Relaxed surfaces of MgHgS2 (P-4m2)

Miller indices refer to the conventional cell with roughly a = 4.2 Å, c = 5.8 Å. A slab's termination, or an adsorbate's site, needn't be the most stable one. Unless it was free, the lattice is the bulk crystal's, which may come from another functional.

A (001) slab (6 Hg, 6 Mg and 12 S atoms), relaxed in r2SCAN+rVV10:
24
Lattice="5.8078 0 0 0 5.8078 0 0 0 31.3633" pbc="T T F"
Hg 2.904 0 8.394
S 4.54 1.636 8.615
S 1.268 4.171 8.615
Mg 0 0 9.988
Mg 2.904 2.904 9.988
S 1.494 1.41 11.331
S 4.314 4.398 11.331
Hg 0 2.904 12.738
Hg 2.904 0 12.95
S 4.392 1.488 14.359
S 1.416 4.32 14.359
Mg 0 0 15.682
Mg 2.904 2.904 15.682
S 1.488 1.416 17.005
S 4.32 4.392 17.005
Hg 0 2.904 18.413
Hg 2.904 0 18.625
S 4.398 1.494 20.032
S 1.41 4.314 20.032
Mg 0 0 21.375
Mg 2.904 2.904 21.375
S 1.636 1.268 22.749
S 4.171 4.54 22.749
Hg 0 2.904 22.969

A (001) slab (8 Hg, 8 Mg and 16 S atoms), relaxed in r2SCAN+rVV10 with the first 10 atoms held:
32
Lattice="5.8078 0 0 0 5.8078 0 0 0 37.0444" pbc="T T F"
Mg 0 0 15.682
Mg 2.904 2.904 15.682
S 1.452 1.452 17.005
S 4.356 4.356 17.005
Hg 2.904 0 18.522
Hg 0 2.904 18.522
S 4.356 1.452 20.04
S 1.452 4.356 20.04
Mg 0 0 21.363
Mg 2.904 2.904 21.363
Hg 2.904 0 8.376
S 4.54 1.636 8.605
S 1.268 4.172 8.605
Mg 0 0 9.98
Mg 2.904 2.904 9.98
S 1.485 1.419 11.324
S 4.323 4.389 11.324
Hg 0 2.904 12.76
Hg 2.904 0 12.921
S 4.382 1.478 14.358
S 1.426 4.33 14.358
S 1.478 1.426 22.687
S 4.33 4.382 22.687
Hg 0 2.904 24.123
Hg 2.904 0 24.285
S 4.389 1.485 25.72
S 1.419 4.323 25.72
Mg 0 0 27.065
Mg 2.904 2.904 27.065
S 1.636 1.268 28.439
S 4.172 4.54 28.439
Hg 0 2.904 28.668
